Relaxed structures: BaSnO3/PbZr0.25Sn0.75O3 on BaSnO3(001)

Each layer is strained to the substrate's lattice, and an alloy is one ordered cell. In a superlattice, the layers' middles were held while the interfaces relaxed.

Bulk PbZr0.25Sn0.75O3, strained in its (001) plane, started from a⁻a⁻c⁻ tilts (PbZr0.25Sn0.75O3), relaxed in r2SCAN:
{"group": "P-1", "cell": {"a": 5.842, "b": 5.842, "c": 8.074, "alpha": 90.01, "beta": 90.06, "gamma": 90.0}, "sites": [["O", "2i", 0.0613, 0.9997, 0.2533], ["O", "2i", 0.2502, 0.7494, 0.5436], ["O", "2i", 0.2512, 0.2496, 0.5438], ["O", "2i", 0.2524, 0.7478, 0.9616], ["O", "2i", 0.253, 0.2516, 0.9614], ["O", "2i", 0.4281, 0.4977, 0.2518], ["Pb", "2i", 0.016, 0.499, 0.7486], ["Pb", "2i", 0.4816, 0.9975, 0.7488], ["Sn", "1b", 0, 0, 0.5], ["Sn", "1e", 0.5, 0.5, 0], ["Sn", "1h", 0.5, 0.5, 0.5], ["Zr", "1a", 0, 0, 0]]}

A superlattice of the two layers (11 Ba, 72 O, 13 Pb, 21 Sn and 3 Zr atoms), relaxed in r2SCAN:
120
Lattice="5.842 0 0 0 5.842 0 -0.027 0.0009 48.9645" pbc="T T T"
Sn 5.82 0.012 0.018
Sn 2.946 2.935 0.016
O 4.391 1.459 0.184
O 4.374 4.381 0.189
Ba 2.925 0.002 2.085
O 2.786 2.916 2.075
Ba 5.84 2.922 2.085
O 0.137 5.841 2.075
O 4.375 1.452 4.087
Sn 2.913 2.92 4.138
O 4.389 4.373 4.086
Sn 0.009 5.841 4.138
O 1.456 1.464 4.198
O 1.466 4.385 4.197
Ba 2.923 0 6.202
Ba -0.002 2.921 6.202
O 2.958 2.921 6.201
O 5.806 5.841 6.201
Sn 0 0 8.263
O 1.46 1.461 8.263
O 4.381 1.46 8.263
Sn 2.921 2.921 8.263
O 1.461 4.382 8.263
O 4.382 4.381 8.263
O 0 0 10.328
Ba 2.921 0 10.328
Ba 0 2.921 10.328
O 2.921 2.921 10.328
Sn 0 0 12.394
O 1.46 1.461 12.394
O 4.381 1.46 12.394
Sn 2.921 2.921 12.394
O 1.461 4.382 12.394
O 4.382 4.381 12.394
O 0 0 14.46
Ba 2.921 0 14.46
Ba 0 2.921 14.46
O 2.921 2.921 14.46
O 1.457 1.463 16.495
O 4.382 1.462 16.544
Sn 2.915 2.921 16.514
O 1.46 4.383 16.486
O 4.381 4.382 16.535
Sn 0.004 5.841 16.515
Ba -0.002 2.923 18.559
O 2.847 2.933 18.569
O 0.068 5.828 18.572
Ba 2.92 5.838 18.578
O 4.396 1.483 20.527
Sn -0.005 0.006 20.626
Sn 2.929 2.894 20.622
O 4.359 4.401 20.554
O 1.44 1.486 20.685
O 1.484 4.407 20.726
Pb 2.994 5.565 22.632
Ba 0.012 2.889 22.654
O 3.092 3.102 22.668
O 5.615 5.827 22.655
O 1.487 1.468 24.542
O 1.454 4.364 24.542
Sn 2.905 2.889 24.74
Zr 0.051 5.835 24.725
O 4.47 1.599 24.905
O 4.27 4.479 24.876
Pb 2.99 5.581 26.734
O 0.265 0.134 26.789
Pb 5.783 2.694 26.765
O 2.605 3.106 26.777
O 4.469 1.575 28.497
O 4.29 4.483 28.484
Sn 2.931 2.896 28.791
Sn -0.015 5.825 28.787
O 1.455 1.489 29.073
O 1.455 4.394 29.088
O 5.493 0.086 30.774
Pb 0.091 2.777 30.769
O 3.308 3.074 30.789
Pb 2.827 5.647 30.776
O 1.466 1.473 32.505
O 1.467 4.372 32.504
Zr -0.01 0 32.816
Sn 2.911 2.921 32.816
O 4.354 1.471 33.127
O 4.356 4.37 33.126
O 2.489 2.928 34.848
Pb 5.736 2.918 34.846
Pb 3.016 5.835 34.844
O 0.346 0.001 34.861
O 4.362 1.46 36.5
O 4.365 4.38 36.501
Sn -0.015 0 36.853
Sn 2.906 2.921 36.853
O 1.448 1.463 37.205
O 1.451 4.383 37.206
O 5.467 5.842 38.845
Pb 2.797 0.008 38.862
Pb 0.077 2.925 38.86
O 3.324 2.915 38.857
O 1.44 1.478 40.597
O 1.483 4.38 40.596
Zr 5.808 0.013 40.883
Sn 2.911 2.931 40.878
O 4.282 1.393 41.168
O 4.423 4.284 41.175
Pb 2.961 0.243 42.949
O 2.548 2.743 42.923
O 0.286 5.715 42.944
Pb 5.739 3.135 42.957
O 4.324 1.408 44.682
O 4.384 4.325 44.682
Sn -0.01 0.025 44.944
Sn 2.878 2.95 44.933
O 1.521 1.358 45.21
O 1.346 4.273 45.202
Pb 2.862 0.261 46.981
O 3.178 2.745 46.954
Pb 0.008 3.174 46.98
O 5.533 5.662 46.956
O 1.512 1.368 48.832
O 1.356 4.288 48.835
